Relaxed surfaces of LiReO4 (I41cd)

Miller indices refer to the conventional cell with roughly a = 13.6 Å, c = 7.7 Å. A slab's termination, or an adsorbate's site, needn't be the most stable one. Unless it was free, the lattice is the bulk crystal's, which may come from another functional.

A (100) slab (16 Li, 64 O and 16 Re atoms), relaxed in r2SCAN:
96
Lattice="7.5363 0 0 0 13.6705 0 0 0 27.8499" pbc="T T F"
O 2.851 1.731 7.207
O 6.619 11.94 7.207
O 5.359 2.25 8.362
O 3.312 4.658 8.38
O 7.08 9.012 8.38
O 1.591 11.42 8.362
O 1.131 6.417 8.487
O 4.899 7.253 8.487
Re 3.822 1.467 8.579
O 0.67 3.656 8.615
Li 5.07 5.328 8.566
Li 1.302 8.343 8.566
O 4.438 10.015 8.615
Re 0.054 12.203 8.579
O 0.301 0.234 8.797
O 4.069 13.436 8.797
Li 7.172 2.036 9
Li 3.404 11.635 9
Re 1.749 4.912 9.08
Re 5.517 8.758 9.08
O 3.017 2.123 9.979
O 6.785 11.548 9.979
O 5.918 5.081 10.243
O 2.15 8.59 10.243
O 1.902 5 10.796
O 5.67 8.671 10.796
O 6.899 2.056 10.973
O 3.13 11.614 10.973
Li 3.317 2.139 11.903
Re 5.652 4.899 11.944
Re 1.884 8.772 11.944
Li 7.086 11.531 11.903
O 3.986 0.319 12.219
O 4.548 3.611 12.231
O 0.78 10.059 12.231
O 0.218 13.352 12.219
Re 0.008 1.382 12.426
Re 3.776 12.288 12.426
O 4.969 6.369 12.541
O 1.2 7.301 12.541
O 7.17 4.603 12.715
Li 1.441 5.338 12.676
Li 5.209 8.332 12.676
O 3.402 9.067 12.715
O 1.548 2.105 12.751
O 5.316 11.566 12.751
O 6.452 1.69 13.723
O 2.683 11.98 13.723
O 2.683 5.145 14.127
O 6.452 8.525 14.127
O 3.402 2.232 15.134
O 5.316 4.73 15.099
O 1.548 8.94 15.099
O 7.17 11.438 15.134
Li 5.209 1.497 15.174
Li 1.441 12.174 15.174
O 1.2 0.466 15.309
O 4.969 13.205 15.309
Re 3.776 5.453 15.424
Re 0.008 8.218 15.424
O 0.78 3.224 15.619
O 0.218 6.516 15.631
O 3.986 7.154 15.631
O 4.548 10.446 15.619
Re 1.884 1.936 15.906
Li 7.086 4.696 15.947
Li 3.317 8.975 15.947
Re 5.652 11.734 15.906
O 3.13 4.779 16.876
O 6.899 8.892 16.876
O 5.67 1.835 17.054
O 1.902 11.835 17.054
O 2.15 1.755 17.607
O 5.918 11.916 17.607
O 6.785 4.712 17.87
O 3.017 8.958 17.87
Re 5.517 1.923 18.769
Li 3.404 4.799 18.85
Li 7.172 8.871 18.85
Re 1.749 11.747 18.769
O 4.069 6.601 19.053
O 0.301 7.07 19.053
O 4.438 3.179 19.234
O 0.67 10.491 19.234
Li 1.302 1.508 19.284
Re 0.054 5.368 19.271
Re 3.822 8.302 19.271
Li 5.07 12.163 19.284
O 4.899 0.418 19.362
O 1.131 13.252 19.362
O 7.08 2.177 19.469
O 1.591 4.585 19.488
O 5.359 9.085 19.488
O 3.312 11.493 19.469
O 6.619 5.105 20.643
O 2.851 8.566 20.643

A (101) slab (16 Li, 64 O and 16 Re atoms), relaxed in r2SCAN with the first 59 atoms held:
96
Lattice="10.375 0 0 1.3686 10.2843 0 0 0 30.9579" pbc="T T F"
O 6.072 2.354 11.745
O 7.879 4.506 11.774
O 7.806 7.474 11.794
Li 1.965 7.972 11.987
Li 9.095 6.005 12.078
Re 6.192 8.015 12.092
Re 9.553 10.208 12.131
O 8.999 1.444 12.25
O 0.885 3.602 12.198
O 10.694 8.94 12.4
O 3.25 9.283 12.713
O 2.311 6.341 12.945
O 3.811 3.975 13.169
Li 4.916 2.346 13.319
O 8.322 10.114 13.345
Li 10.104 2.597 13.41
O 3.675 0.926 13.695
O 5.936 8.163 13.798
O 9.771 6.265 13.86
Re 2.205 0.089 14.015
O 0.902 1.215 14.139
Re 2.997 5.217 14.054
O 8.863 3.445 14.61
O 6.09 2.939 14.765
O 1.766 4.51 15.045
O 7.069 5.553 15.093
O 4.137 6.018 15.074
Li 8.162 9.982 15.287
Re 7.393 3.882 15.392
Re 10.01 6.925 15.431
Li 5.784 7.025 15.378
O 1.25 7.531 15.55
O 3.687 9.488 15.498
O 8.904 8.222 15.7
O 8.262 0.799 16.013
O 5.222 0.256 16.245
O 3.075 2.055 16.469
Li 1.606 3.365 16.619
O 9.755 5.716 16.645
Li 2.539 8.474 16.71
O 10.409 2.322 16.995
O 7.506 3.609 17.098
O 6.13 7.661 17.16
Re 9.386 0.976 17.315
Re 4.198 1.084 17.354
O 1.323 9.82 17.439
O 3.215 7.132 17.91
O 2.348 4.45 18.065
O 4.704 10.241 18.345
O 5.142 2.109 18.374
O 5.069 5.076 18.393
Li 9.603 5.575 18.587
Li 6.358 3.608 18.678
Re 3.454 5.618 18.692
Re 6.816 7.811 18.731
O 8.523 1.205 18.798
O 7.63 9.331 18.85
O 7.956 6.543 19
O 10.888 6.886 19.313
O 2.206 8.341 7.351
Re 2.451 9.014 8.893
O 4.008 9.779 8.935
O 11.598 10.191 9.232
Li 9.237 1.508 9.508
O 7.776 2.754 9.546
O 0.389 2.807 9.568
O 5.636 4.516 10.02
O 2.485 4.62 10.108
O 2.4 7.748 10.088
Li 3.646 0.391 10.251
Li 4.059 5.675 10.402
O 8.91 10.116 10.543
Re 1.629 3.235 10.685
Re 6.848 3.542 10.771
O 2.715 1.902 10.86
O 5.985 9.533 11.305
O 5.07 6.868 11.453
O 9.739 3.923 19.525
O 1 1.596 19.689
O 5.577 7.707 19.904
Li 3.527 10.278 20.027
Li 7.391 0.176 20.144
O 2.272 8.865 20.345
O 3.191 5.765 20.384
Re 10.532 2.813 20.605
Re 11.204 7.959 20.652
O 9.869 9.045 20.828
O 6.205 1.379 21.042
O 3.45 0.722 21.241
O 9.374 2.069 21.606
O 1.289 3.667 21.596
O 4.315 3.366 21.803
Re 4.729 1.676 21.912
Li 2.88 4.62 21.896
O 1.014 7.043 22.08
O 4.934 1.248 23.543

A (112) slab (24 Li, 96 O and 24 Re atoms), relaxed in r2SCAN with the first 56 atoms held:
144
Lattice="10.375 0 0 0 19.3329 0 0 0 26.3777" pbc="T T F"
O 4.704 11.419 11.004
O 9.891 12.747 11.004
Li 6.793 0.466 11.729
Li 1.606 4.368 11.729
O 3.215 8.349 11.657
O 8.403 15.817 11.657
O 7.63 10.737 11.789
O 2.443 13.43 11.789
O 8.262 1.748 12.035
O 3.075 3.085 12.035
O 2.318 0.073 12.096
O 7.506 4.76 12.096
Re 6.816 9.267 12.197
Re 1.629 14.899 12.197
O 5.222 1.317 12.439
O 0.034 3.516 12.439
Li 3.548 11.949 12.486
Li 8.735 12.217 12.486
O 2.348 5.881 12.718
O 7.535 18.285 12.718
O 5.069 6.582 12.813
Li 9.603 7.116 12.824
Li 4.415 17.05 12.824
O 10.256 17.585 12.813
Re 3.454 7.192 12.909
O 7.956 8.167 12.882
O 2.769 15.999 12.882
Re 8.642 16.974 12.909
O 0.513 8.596 13.059
O 5.701 15.57 13.059
Re 9.386 2.359 13.199
Re 4.198 2.474 13.199
O 2.307 10.743 13.325
O 7.494 13.423 13.325
O 5.585 9.593 13.369
O 0.397 14.573 13.369
Li 6.358 5.299 13.581
O 9.909 11.166 13.643
O 4.721 13 13.643
Li 1.17 18.867 13.581
O 10.33 1.048 13.807
O 5.142 3.786 13.807
Re 0.837 10.066 13.91
Re 6.024 14.1 13.91
O 9.949 5.91 14.282
O 4.762 18.256 14.282
O 3.335 1.753 14.515
O 8.523 3.08 14.515
O 3.199 7.914 14.462
O 8.387 16.253 14.462
O 7.034 6.151 15.168
Li 5.424 10.132 15.24
Li 0.237 14.034 15.24
O 1.847 18.015 15.168
O 6.262 1.07 15.3
O 1.074 3.763 15.3
O 2.236 5.711 7.172
O 7.423 18.455 7.172
O 9.735 6.007 8.124
O 4.548 18.159 8.124
O 9.046 1.067 8.33
O 3.858 3.767 8.33
Re 2.941 5.206 8.634
Li 8.032 10.114 8.607
O 9.445 11.377 8.607
O 4.257 12.789 8.607
Li 2.845 14.052 8.607
Re 8.128 18.961 8.634
O 6.353 10.936 8.755
O 1.165 13.23 8.755
O 8.728 8.473 8.998
O 3.541 15.693 8.998
Li 4.804 2.383 9.19
Li 9.992 2.45 9.19
O 3.989 6.454 9.248
O 9.176 17.712 9.248
Re 9.886 7.211 9.312
O 1.112 7.889 9.251
O 6.299 16.277 9.251
Re 4.699 16.955 9.312
O 6.968 5.83 9.554
Re 0.287 12.033 9.638
Re 5.474 12.133 9.638
O 1.781 18.337 9.554
Li 5.635 7.135 9.743
Li 0.448 17.031 9.743
O 3.7 1.04 9.805
O 8.887 3.793 9.805
O 1.699 4.854 9.796
O 6.887 19.312 9.796
O 0.966 1.61 10.166
O 6.154 3.223 10.166
O 1.346 10.774 10.16
O 6.534 13.392 10.16
Re 2.211 0.441 10.42
Re 7.398 4.392 10.42
Li 2.103 9.03 10.356
Li 7.29 15.136 10.356
O 6.131 8.616 10.746
O 0.943 15.55 10.746
O 9.603 6.564 10.894
O 4.416 17.602 10.894
O 6.838 11.513 15.49
O 1.65 12.653 15.49
O 0.929 9.708 15.594
O 6.116 14.458 15.594
Re 0.275 5.246 15.719
Re 5.462 18.92 15.719
O 3.798 10.858 15.955
O 8.986 13.308 15.955
Li 2.198 2.289 16.126
Li 7.385 2.544 16.126
O 6.06 8.607 16.175
O 0.872 15.559 16.175
Li 3.103 7.187 16.295
Li 8.29 16.979 16.295
O 1.411 6.383 16.386
Re 7.208 7.327 16.425
O 8.817 8.001 16.369
O 3.629 16.165 16.369
Re 2.02 16.839 16.425
O 6.598 17.783 16.386
O 4.405 5.945 16.659
Re 2.753 12.028 16.69
Re 7.94 12.138 16.69
O 9.593 18.221 16.659
O 9.424 4.938 16.861
O 4.236 19.228 16.861
O 0.977 1.117 16.954
O 6.164 3.716 16.954
Li 9.98 9.34 17.01
Li 4.793 14.827 17.01
O 8.566 1.476 17.147
O 3.379 3.358 17.147
O 8.892 10.842 17.328
O 3.705 13.324 17.328
Re 9.875 0.403 17.499
Re 4.687 4.43 17.499
O 6.947 6.628 17.951
O 1.873 11.294 17.953
O 7.061 12.872 17.953
O 1.759 17.539 17.951
O 9.921 0.148 19.176
O 4.734 4.685 19.176

A (110) slab (16 Li, 64 O and 16 Re atoms), relaxed in r2SCAN:
96
Lattice="7.5363 0 0 3.7682 9.6665 0 0 0 36.0512" pbc="T T F"
O 5.247 9.401 7.605
O 9.976 9.622 7.998
Li 7.084 9.591 8.244
Re 3.939 9.236 8.736
O 3.587 1.673 8.939
O 3.867 7.603 9.298
O 7.023 8.266 9.687
O 3.419 4.3 9.959
O 0.46 0.658 10.059
Re 4.028 2.715 10.247
O 5.746 2.804 10.354
Li 3.296 6.33 10.698
O 8.847 6.505 10.888
Li 7.364 2.183 11.165
Re 7.424 7.441 11.151
O 6.127 6.399 11.631
O 3.386 2.072 11.726
O 8.376 3.689 12.05
O 3.616 7.988 12.019
O 7.737 8.621 12.373
O 6.642 0.993 12.551
O 3.28 5.093 12.595
Li 5.156 5.508 13.104
Li 3.278 0.641 13.179
Re 1.777 4.509 13.242
Re 3.603 9.232 13.205
O 5.23 9.619 13.677
O 8.424 5.857 13.868
O 5.701 3.852 13.956
O 4.468 1.376 14.531
O 2.117 3.423 14.537
O 10.193 8.69 14.541
O 4.951 6.684 14.616
Re 5.545 2.583 15.119
Li 8.866 7.434 15.11
O 7.115 1.922 15.436
O 7.144 8.044 15.747
Li 1.384 2.375 16.068
Re 5.622 7.296 16.087
O 4.898 3.238 16.582
O 9.555 6.424 16.621
O 4.532 8.437 16.769
O 2.632 1.186 16.943
O 5.873 5.981 17.176
O 8.689 3.854 17.345
O 5.254 0.208 17.405
Re 9.353 5.335 17.945
Li 10.796 9.272 17.928
Re 3.7 0.502 18.106
Li 5.144 4.439 18.123
O 3.369 5.041 18.647
O 6.805 8.688 18.706
O 7.757 1.148 18.875
O 8.284 6.019 19.108
O 6.416 3.604 19.283
O 3.903 1.59 19.43
O 10.55 8.071 19.469
Re 7.507 2.463 19.964
Li 7.036 7.208 19.983
O 1.492 3.211 20.304
O 5.231 6.756 20.615
Li 3.214 2.601 20.941
Re 3.661 7.416 20.932
O 6.835 1.851 21.435
O 4.541 3.857 21.51
O 2.584 6.209 21.52
O 7.769 8.256 21.514
O 3.817 8.685 22.095
O 2.772 1.024 22.183
O 7.114 4.785 22.374
Re 5.487 4.399 22.846
Re 7.429 9.342 22.809
Li 7.04 0.675 22.947
Li 8.931 5.474 22.872
O 5.164 0.26 23.457
O 4.758 5.826 23.501
O 2.085 3.788 23.679
O 5.5 3.154 24.032
O 6.492 8.522 24.001
O 9.038 6.905 24.325
O 8.011 1.565 24.42
Re 1.771 2.608 24.9
Li 5.48 7.016 24.886
O 3.195 1.671 25.163
Li 5.18 1.497 25.353
O 3.862 7.637 25.697
Re 9.68 7.548 25.805
O 6.112 5.491 25.992
O 9.071 9.133 26.092
O 1.37 3.433 26.364
O 5.751 2.77 26.753
O 9.239 6.506 27.112
Re 5.824 4.403 27.316
Li 8.968 4.758 27.807
O 4.323 4.789 28.054
O 7.131 4.568 28.446

A (110) slab (24 Li, 96 O and 24 Re atoms), relaxed in r2SCAN:
144
Lattice="7.5363 0 0 3.7682 9.6665 0 0 0 45.7177" pbc="T T F"
O 5.26 9.371 7.605
O 9.99 9.593 8.005
Li 7.099 9.558 8.242
Re 3.956 9.205 8.739
O 3.6 1.639 8.938
O 3.883 7.571 9.299
O 7.039 8.227 9.679
O 3.437 4.266 9.959
O 0.48 0.625 10.063
Re 4.043 2.68 10.245
O 5.762 2.767 10.353
Li 3.314 6.298 10.699
O 8.864 6.472 10.888
Re 7.44 7.407 11.147
Li 7.379 2.148 11.168
O 6.143 6.366 11.63
O 3.401 2.038 11.725
O 8.393 3.658 12.047
O 3.632 7.95 12.021
O 7.751 8.592 12.364
O 6.657 0.955 12.55
O 3.298 5.061 12.593
Li 5.173 5.482 13.106
Li 3.293 0.608 13.177
Re 1.793 4.479 13.239
Re 3.617 9.195 13.207
O 5.245 9.581 13.679
O 8.44 5.829 13.862
O 5.723 3.824 13.955
O 4.482 1.353 14.526
O 2.13 3.396 14.536
O 10.207 8.652 14.542
O 4.969 6.654 14.622
Re 5.563 2.555 15.116
Li 8.896 7.382 15.125
O 7.131 1.887 15.43
O 7.173 7.993 15.76
Li 1.395 2.344 16.052
Re 5.637 7.27 16.093
O 4.921 3.212 16.58
O 9.6 6.341 16.617
O 4.558 8.434 16.754
O 2.637 1.152 16.911
O 5.859 5.962 17.197
O 5.272 0.211 17.39
O 8.688 3.794 17.359
Li 10.816 9.273 17.912
Re 9.371 5.268 17.95
Re 3.715 0.501 18.085
Li 5.172 4.4 18.14
O 3.374 4.949 18.674
O 6.835 8.688 18.704
O 7.746 1.098 18.972
O 8.298 5.971 19.098
O 3.903 1.619 19.387
O 6.395 3.549 19.351
O 10.563 7.978 19.373
Li 7.064 7.181 19.961
Re 7.489 2.42 20.053
O 1.476 3.172 20.385
O 5.256 6.666 20.512
Re 3.708 7.369 20.84
Li 3.272 2.632 20.923
O 6.81 1.815 21.523
O 2.641 6.198 21.511
O 7.723 8.229 21.484
O 4.518 3.816 21.773
O 3.919 8.677 21.947
O 3.033 1.128 22.178
O 7.132 4.834 22.193
Li 8.936 5.36 22.717
Re 7.484 9.33 22.793
Re 5.6 4.496 22.925
Li 7.052 0.527 23.001
O 5.248 0.001 23.525
O 4.917 5.961 23.54
O 2.035 3.844 23.771
O 6.402 8.649 23.945
O 0.757 1.365 24.206
O 5.839 3.395 24.233
O 8.694 6.649 24.195
Li 5.156 7.465 24.795
Re 1.824 2.536 24.878
O 3.372 1.832 25.205
O 3.36 8.005 25.332
Re 9.373 7.253 25.665
Li 5.18 2.348 25.757
O 8.678 3.144 26.345
O 5.787 6.452 26.331
O 8.279 8.382 26.367
O 6.414 1.138 26.62
O 9.63 5.932 26.746
O 1.49 0.115 27.043
O 4.951 3.855 27.014
Re 5.599 5.334 27.632
Li 7.056 9.233 27.578
Re 7.487 0.435 27.767
Li 8.931 4.44 27.806
O 7.156 5.045 28.328
O 10.572 8.627 28.359
O 3.975 1.129 28.521
O 4.521 5.985 28.806
O 2.674 3.601 28.964
O 7.716 1.508 29.101
O 6.805 8.046 29.137
Re 3.753 2.437 29.625
Li 3.279 7.177 29.666
O 5.289 3.159 29.958
O 9.015 6.721 30.288
Li 7.012 2.549 30.593
Re 7.447 7.388 30.601
O 3.085 1.821 31.096
O 8.323 3.819 31.175
O 6.366 6.186 31.192
O 4.014 8.229 31.181
O 7.607 8.658 31.763
O 6.556 0.996 31.855
O 3.361 4.748 32.039
Re 1.733 4.362 32.511
Li 5.177 5.441 32.54
Re 3.677 9.313 32.479
Li 3.289 0.649 32.611
O 1.414 0.228 33.125
O 8.541 5.788 33.167
O 5.866 3.759 33.354
O 1.748 3.116 33.696
O 10.277 8.491 33.671
O 5.285 6.871 33.993
O 4.259 1.533 34.087
Li 9.263 6.981 34.55
Re 5.555 2.574 34.571
O 6.98 1.638 34.829
Li 1.43 1.465 35.019
O 7.646 7.6 35.365
Re 5.927 7.513 35.472
O 2.364 5.458 35.654
O 5.321 9.099 35.759
O 5.155 3.394 36.039
O 1.999 2.738 36.418
O 5.484 6.472 36.78
Re 2.071 4.372 36.979
Li 5.215 4.725 37.475
O 8.106 4.759 37.713
O 3.376 4.538 38.112

A (312) slab (32 Li, 128 O and 32 Re atoms), relaxed in r2SCAN with the first 105 atoms held:
192
Lattice="10.375 0 0 4.9006 23.8951 0 0 0 29.1875" pbc="T T F"
Li 9.603 3.981 11.613
O 11.449 8.148 11.645
Re 3.454 3.969 11.725
O 6.224 23.479 11.682
O 8.54 11.069 11.815
Li 12.053 15.712 11.77
Re 5.905 15.823 11.793
Li 7.875 19.572 11.952
O 6.303 20.678 12.025
Re 10.468 21.967 12.028
Re 5.28 22.061 11.96
O 9.949 5.813 12.083
O 7.519 15.273 12.074
O 7.956 3.164 12.277
Re 6.816 1.872 12.369
O 4.798 14.65 12.41
Li 4.056 12.844 12.499
O 13.775 19.47 12.479
O 9.956 13.378 12.565
O 5.649 17.319 12.626
O 10.888 2.921 12.672
O 9.604 23.324 12.669
Re 10.635 7.199 12.838
O 7.63 0.443 12.903
O 7.034 6.139 12.941
O 6.126 9.056 12.883
O 3.352 9.585 12.892
O 11.411 21.264 13.291
O 3.199 4.298 13.406
O 14.792 22.25 13.449
O 5.585 2.297 13.51
O 5.525 11.987 13.501
Li 8.808 14.687 13.45
O 9.404 8.152 13.595
O 12.859 12.572 13.574
O 8.617 18.928 13.641
O 12.399 15.593 13.658
Re 4.656 8.852 13.755
O 4.332 7.163 13.93
O 1.4 6.712 14.039
Li 12.627 19.907 13.998
O 2.307 1.34 14.149
O 11.338 18.417 14.13
Re 0.837 2.233 14.225
O 9.485 16.308 14.233
Li 8.448 23.767 14.18
O 10.712 10.905 14.286
Li 13.636 23.55 14.337
O 7.592 13.595 14.522
Li 5.497 17.992 14.453
O 7.343 22.159 14.485
Li 3.047 5.828 14.61
Re 7.273 5.939 14.634
Re 9.724 17.98 14.566
O 9.909 1.185 14.655
Li 9.243 9.687 14.792
Re 6.649 12.176 14.801
O 8.888 5.388 14.915
O 7.672 10.794 14.866
Re 11.836 12.083 14.868
O 5.843 19.824 14.923
O 3.851 17.175 15.117
Re 13.085 15.882 15.21
Li 5.424 2.96 15.339
O 6.167 4.766 15.25
O 4.769 9.585 15.32
O 0.95 3.494 15.406
O 7.018 7.435 15.466
O 10.973 13.44 15.509
O 6.782 16.932 15.513
O 3.525 14.454 15.743
Re 6.529 21.21 15.679
O 12.395 23.067 15.724
O 9.622 23.596 15.733
O 13.303 20.15 15.782
O 2.405 11.38 16.131
O 9.468 18.309 16.246
O 6.894 2.102 16.341
Li 10.177 4.802 16.291
O 5.785 12.366 16.289
O 3.853 2.688 16.414
O 11.854 16.308 16.35
O 5.298 22.163 16.436
O 3.393 5.708 16.498
O 9.986 9.044 16.481
Re 10.925 22.863 16.596
Li 3.621 10.023 16.838
O 10.601 21.174 16.771
O 7.669 20.723 16.88
O 2.332 8.533 16.97
Li 9.817 13.882 17.02
O 8.576 15.351 16.99
O 1.706 1.021 17.127
O 10.853 6.424 17.074
Re 7.106 16.243 17.065
Li 4.63 13.666 17.177
Li 6.866 8.107 17.294
O 8.712 12.275 17.326
O 8.961 3.711 17.363
Re 11.092 8.095 17.406
O 5.803 15.196 17.496
Li 9.316 19.839 17.451
Re 13.542 19.95 17.474
Re 8.017 2.292 17.641
Li 5.138 23.698 17.633
O 9.831 2.197 7.283
O 8.053 7.82 7.674
O 5.029 8.28 7.943
O 4.587 11.599 8.065
O 2.771 6.813 8.654
O 10.233 17.809 8.787
Re 10.07 1.934 8.942
Re 8.891 7.98 9.14
O 8.424 15.761 9.129
O 1.302 1.328 9.194
O 10.125 6.759 9.213
Re 3.944 7.963 9.206
Li 7.924 13.98 9.155
O 9.572 9.548 9.25
Li 1.355 5.831 9.386
O 8.919 0.771 9.532
Re 5.226 11.752 9.629
O 6.386 13.044 9.645
O 3.144 9.426 9.693
O 14.01 19.267 9.667
O 9.89 3.436 9.798
O 9.393 12.919 9.853
Li 13.078 22.975 9.899
Re 9.332 16.977 9.96
O 6.035 10.286 10.094
O 5.671 16.035 10.124
O 7.785 7.778 10.513
O 4.778 7.298 10.587
Li 2.36 0.832 10.657
O 14.526 21.95 10.667
O 11.442 22.453 10.688
O 6.136 1.579 10.837
O 2.298 4.861 10.801
O 3.965 12.129 10.769
O 8.259 18.067 10.79
O 11.499 19.213 10.921
Re 13.144 18.725 11.029
Li 6.387 6.524 11.15
O 10.397 16.206 11.107
Li 2.163 9.873 11.241
O 11.299 11.327 11.206
O 13.251 16.989 11.163
O 5.039 4.463 11.29
Re 9.796 12.153 11.341
O 3.264 2.281 11.407
Li 7.265 9.553 11.353
O 9.251 20.878 11.507
Li 11.099 17.56 17.409
Re 2.797 2.237 17.689
O 9.053 0.925 17.769
O 7.067 9.97 17.792
O 4.752 19.316 17.812
O 5.097 7.451 17.944
Re 4.056 6.081 18.034
O 12.314 18.85 18.056
O 7.259 17.511 18.249
O 11.031 23.62 18.154
O 1.924 3.61 18.296
O 13.339 21.45 18.261
O 8.106 7.108 18.469
Re 7.807 11.37 18.504
O 3.414 13.111 18.535
O 11.04 13.805 18.53
O 4.942 4.706 18.617
Li 6.319 19.051 18.776
O 3.744 1.58 18.981
Li 1.164 5.241 18.968
O 7.143 2.519 19.126
O 2.739 6.394 19.116
O 10.829 8.429 19.081
O 6.616 12.363 19.212
O 5.994 22.95 19.249
Re 12.293 12.977 19.395
Li 4.887 0.157 19.486
O 11.888 11.293 19.601
Li 6.227 4.023 19.804
O 8.893 10.846 19.752
O 9.979 5.559 19.93
O 7.001 20.364 19.898
Re 8.502 6.465 20.029
O 8.711 22.621 20.007
Li 10.541 10.06 20.08
Re 7.08 22.066 20.259
O 7.226 5.405 20.548
O 12.461 13.707 20.923
O 8.672 7.731 21.157
O 6.649 22.317 21.884

A (001) slab (24 Li, 96 O and 24 Re atoms), relaxed in r2SCAN with the first 56 atoms held:
144
Lattice="13.6705 0 0 0 13.6705 0 0 0 26.5596" pbc="T T F"
O 0.48 1.993 11.432
O 7.315 4.842 11.432
O 6.356 8.828 11.432
O 13.191 11.677 11.432
Li 12.196 2.133 11.68
Li 5.361 4.703 11.68
Li 8.309 8.968 11.68
Li 1.474 11.538 11.68
O 8.962 2.23 11.763
O 2.127 4.605 11.763
O 11.544 9.065 11.763
O 4.709 11.441 11.763
Re 1.95 1.386 12.108
Re 8.786 5.45 12.108
Re 4.885 8.221 12.108
Re 11.72 12.285 12.108
O 11.869 0.32 12.332
O 5.034 6.516 12.332
O 8.636 7.155 12.332
O 1.801 13.351 12.332
O 5.111 3.247 12.912
O 11.946 3.588 12.912
O 1.725 10.083 12.912
O 8.56 10.423 12.912
O 4.842 0.48 13.316
O 11.677 6.356 13.316
O 1.993 7.315 13.316
O 8.828 13.191 13.316
Li 8.968 1.474 13.564
O 2.23 2.127 13.647
O 9.065 4.709 13.647
Li 2.133 5.361 13.564
Li 11.538 8.309 13.564
O 4.605 8.962 13.647
O 11.441 11.544 13.647
Li 4.703 12.196 13.564
Re 5.45 1.95 13.992
Re 12.285 4.885 13.992
Re 1.386 8.786 13.992
Re 8.221 11.72 13.992
O 7.155 1.801 14.216
O 0.32 5.034 14.216
O 13.351 8.636 14.216
O 6.516 11.869 14.216
O 10.423 1.725 14.796
O 3.588 5.111 14.796
O 10.083 8.56 14.796
O 3.247 11.946 14.796
O 13.191 1.993 15.2
O 6.356 4.842 15.2
O 7.315 8.828 15.2
O 0.48 11.677 15.2
Li 1.474 2.133 15.448
Li 8.309 4.703 15.448
Li 5.361 8.968 15.448
Li 12.196 11.538 15.448
O 10.537 2.11 7.175
O 3.702 4.725 7.175
O 9.968 8.945 7.175
O 3.133 11.56 7.175
O 13.265 1.853 7.714
O 6.43 4.982 7.714
O 7.24 8.689 7.714
O 0.405 11.817 7.714
Li 1.414 2.008 8.142
Li 8.249 4.827 8.142
Li 5.421 8.843 8.142
Li 12.256 11.663 8.142
Re 11.672 1.43 8.248
Re 4.837 5.406 8.248
Re 8.833 8.265 8.248
Re 1.998 12.241 8.248
O 2.164 0.301 8.269
O 8.999 6.534 8.269
O 4.672 7.137 8.269
O 11.507 13.369 8.269
O 8.632 3.288 9.136
O 1.796 3.547 9.136
O 11.874 10.124 9.136
O 5.039 10.382 9.136
O 8.773 0.512 9.542
O 1.937 6.323 9.542
O 11.733 7.347 9.542
O 4.898 13.158 9.542
O 11.42 2.075 9.839
O 4.585 4.76 9.839
O 9.085 8.91 9.839
O 2.25 11.595 9.839
Li 4.78 1.28 10.153
Re 8.232 2.009 10.219
Re 1.397 4.826 10.219
Li 11.615 5.555 10.153
Li 2.055 8.116 10.153
Re 12.273 8.844 10.219
Re 5.438 11.661 10.219
Li 8.891 12.39 10.153
O 6.517 1.923 10.402
O 13.352 4.912 10.402
O 0.318 8.759 10.402
O 7.154 11.747 10.402
O 3.229 1.738 10.997
O 10.064 5.098 10.997
O 3.607 8.573 10.997
O 10.442 11.933 10.997
O 4.694 2.198 15.518
O 11.529 4.637 15.518
O 2.141 9.034 15.518
O 8.977 11.472 15.518
Re 11.718 1.373 15.89
Re 4.883 5.462 15.89
Re 8.788 8.208 15.89
Re 1.952 12.298 15.89
O 1.824 0.342 16.103
O 8.659 6.493 16.103
O 5.011 7.177 16.103
O 11.846 13.329 16.103
O 8.63 3.303 16.698
O 1.795 3.532 16.698
O 11.876 10.138 16.698
O 5.04 10.367 16.698
O 8.943 0.5 17.197
O 2.108 6.335 17.197
O 11.563 7.336 17.197
O 4.728 13.17 17.197
Li 4.814 1.398 17.318
Li 11.649 5.438 17.318
Li 2.021 8.233 17.318
Li 8.857 12.273 17.318
O 11.444 2.137 17.391
O 4.609 4.698 17.391
O 9.061 8.972 17.391
O 2.226 11.533 17.391
Re 8.26 2 17.782
Re 1.425 4.836 17.782
Re 12.246 8.835 17.782
Re 5.41 11.671 17.782
O 6.54 1.822 17.891
O 13.375 5.013 17.891
O 0.295 8.658 17.891
O 7.13 11.848 17.891
O 8.864 2.353 19.328
O 2.029 4.482 19.328
O 11.641 9.188 19.328
O 4.806 11.318 19.328
